Relaxed structures from a DFT study of CNH adsorbed on Al/Rh-terminated RhAl(110)

They can include metastable forms and reference structures, such as a clean host or a free molecule. Learned potentials proposed many of the starting structures, and made any amorphous part.

A slab (Al32CHNRh32), relaxed in rev-vdW-DF2 with the first 32 atoms held:
67
Lattice="10.3569 0 0 -3.4523 9.7646 0 0 0 22.5" pbc="T T F"
Rh 0.863 1.221 6
Al 3.452 1.221 6
Rh 6.042 1.221 6
Al 8.631 1.221 6
Al 0 3.662 6
Rh 2.589 3.662 6
Al 5.178 3.662 6
Rh 7.768 3.662 6
Rh -0.863 6.103 6
Al 1.726 6.103 6
Rh 4.315 6.103 6
Al 6.905 6.103 6
Al -1.726 8.544 6
Rh 0.863 8.544 6
Al 3.452 8.544 6
Rh 6.042 8.544 6
Al 0 0 8.114
Rh 2.589 0 8.114
Al 5.178 0 8.114
Rh 7.768 0 8.114
Rh -0.863 2.441 8.114
Al 1.726 2.441 8.114
Rh 4.315 2.441 8.114
Al 6.905 2.441 8.114
Al -1.726 4.882 8.114
Rh 0.863 4.882 8.114
Al 3.452 4.882 8.114
Rh 6.042 4.882 8.114
Rh -2.589 7.324 8.114
Al 0 7.324 8.114
Rh 2.589 7.324 8.114
Al 5.179 7.324 8.114
Rh 0.863 1.223 10.186
Al 3.455 1.225 10.25
Rh 6.04 1.222 10.183
Al 8.63 1.216 10.244
Al 0.001 3.666 10.244
Rh 2.591 3.661 10.182
Rh 7.768 3.66 10.187
Rh -0.902 6.131 10.21
Al 1.722 6.101 10.244
Rh 4.314 6.103 10.186
Rh 0.865 8.544 10.186
Al 3.456 8.546 10.244
Rh 6.082 8.516 10.21
Al 5.175 3.657 10.25
Al 6.893 6.086 10.255
Al -1.714 8.561 10.254
Rh 0.86 4.885 12.24
Rh 4.319 9.762 12.241
Rh 2.595 0.009 12.255
Rh -0.864 2.442 12.252
Rh 4.315 2.441 12.259
Rh 6.035 4.874 12.255
Rh 2.588 7.324 12.252
Al 5.19 0.008 12.447
Al 10.343 0.029 12.409
Al 6.901 2.428 12.447
Al 1.729 2.455 12.446
Al -1.713 4.856 12.415
Al 3.441 4.875 12.446
Rh -2.59 7.324 12.438
Al 0.029 7.32 12.414
Al 5.146 7.327 12.409
C 7.748 7.331 14.332
N -2.551 7.293 15.519
H 7.388 7.537 16.403

A slab (Al32CHNRh32), relaxed in rev-vdW-DF2 with the first 32 atoms held:
67
Lattice="10.3569 0 0 -3.4523 9.7646 0 0 0 22.5" pbc="T T F"
Rh 0.863 1.221 6
Al 3.452 1.221 6
Rh 6.042 1.221 6
Al 8.631 1.221 6
Al 0 3.662 6
Rh 2.589 3.662 6
Al 5.178 3.662 6
Rh 7.768 3.662 6
Rh -0.863 6.103 6
Al 1.726 6.103 6
Rh 4.315 6.103 6
Al 6.905 6.103 6
Al -1.726 8.544 6
Rh 0.863 8.544 6
Al 3.452 8.544 6
Rh 6.042 8.544 6
Al 0 0 8.114
Rh 2.589 0 8.114
Al 5.178 0 8.114
Rh 7.768 0 8.114
Rh -0.863 2.441 8.114
Al 1.726 2.441 8.114
Rh 4.315 2.441 8.114
Al 6.905 2.441 8.114
Al -1.726 4.882 8.114
Rh 0.863 4.882 8.114
Al 3.452 4.882 8.114
Rh 6.042 4.882 8.114
Rh -2.589 7.324 8.114
Al 0 7.324 8.114
Rh 2.589 7.324 8.114
Al 5.179 7.324 8.114
Rh 0.849 1.234 10.195
Al 3.451 1.22 10.24
Rh 6.051 1.21 10.197
Al 0.006 3.671 10.248
Rh 2.583 3.665 10.188
Al 5.171 3.668 10.243
Rh 7.786 3.653 10.195
Rh -0.858 6.098 10.188
Rh 4.31 6.109 10.186
Al 6.905 6.101 10.24
Al -1.718 8.539 10.243
Rh 0.871 8.541 10.186
Al 3.449 8.539 10.25
Rh 6.029 8.55 10.197
Al 8.627 1.215 10.251
Al 1.727 6.104 10.255
Rh 2.61 0 12.243
Rh 4.291 2.442 12.245
Rh 6.034 4.902 12.243
Rh -2.58 7.301 12.245
Rh 0.85 4.864 12.263
Rh 2.604 7.345 12.263
Rh 7.819 0.072 12.357
Rh 9.43 2.352 12.354
Al 6.817 2.501 12.393
Al 3.453 4.885 12.432
Al 0.002 7.325 12.432
Al -3.366 9.702 12.393
Al 5.193 0.01 12.465
Al 1.704 2.428 12.469
Al 8.626 4.857 12.469
Al 5.183 7.34 12.465
C 8.658 1.256 13.895
N 8.656 1.253 15.121
H 8.186 0.587 15.737

A slab (Al32CHNRh32), relaxed in rev-vdW-DF2 with the first 32 atoms held:
67
Lattice="10.3569 0 0 -3.4523 9.7646 0 0 0 22.5" pbc="T T F"
Rh 0.863 1.221 6
Al 3.452 1.221 6
Rh 6.042 1.221 6
Al 8.631 1.221 6
Al 0 3.662 6
Rh 2.589 3.662 6
Al 5.178 3.662 6
Rh 7.768 3.662 6
Rh -0.863 6.103 6
Al 1.726 6.103 6
Rh 4.315 6.103 6
Al 6.905 6.103 6
Al -1.726 8.544 6
Rh 0.863 8.544 6
Al 3.452 8.544 6
Rh 6.042 8.544 6
Al 0 0 8.114
Rh 2.589 0 8.114
Al 5.178 0 8.114
Rh 7.768 0 8.114
Rh -0.863 2.441 8.114
Al 1.726 2.441 8.114
Rh 4.315 2.441 8.114
Al 6.905 2.441 8.114
Al -1.726 4.882 8.114
Rh 0.863 4.882 8.114
Al 3.452 4.882 8.114
Rh 6.042 4.882 8.114
Rh -2.589 7.324 8.114
Al 0 7.324 8.114
Rh 2.589 7.324 8.114
Al 5.179 7.324 8.114
Rh 0.862 1.222 10.183
Al 3.452 1.216 10.244
Rh 6.042 1.222 10.186
Rh 2.589 3.66 10.186
Al 5.179 3.666 10.244
Rh 7.769 3.661 10.183
Rh -0.865 6.103 10.186
Rh 4.276 6.131 10.21
Al 6.901 6.101 10.244
Al -1.722 8.546 10.244
Rh 0.903 8.516 10.21
Rh 6.043 8.544 10.186
Al 8.634 1.225 10.251
Al -0.003 3.658 10.25
Al 1.715 6.087 10.255
Al 3.464 8.561 10.253
Rh 6.038 4.885 12.241
Rh -0.86 9.762 12.241
Rh 7.772 0.006 12.255
Rh -0.863 2.442 12.259
Rh 4.316 2.44 12.252
Rh 0.858 4.875 12.256
Rh -2.59 7.324 12.252
Al 0.011 0.008 12.446
Al 5.164 0.026 12.415
Al 1.723 2.428 12.447
Al 6.908 2.454 12.446
Al 3.467 4.854 12.41
Al 8.62 4.875 12.447
Al -0.032 7.327 12.41
Rh 2.59 7.324 12.445
Al 5.208 7.319 12.415
C 2.569 7.295 14.338
N 2.599 7.337 15.526
H 2.313 6.938 16.406
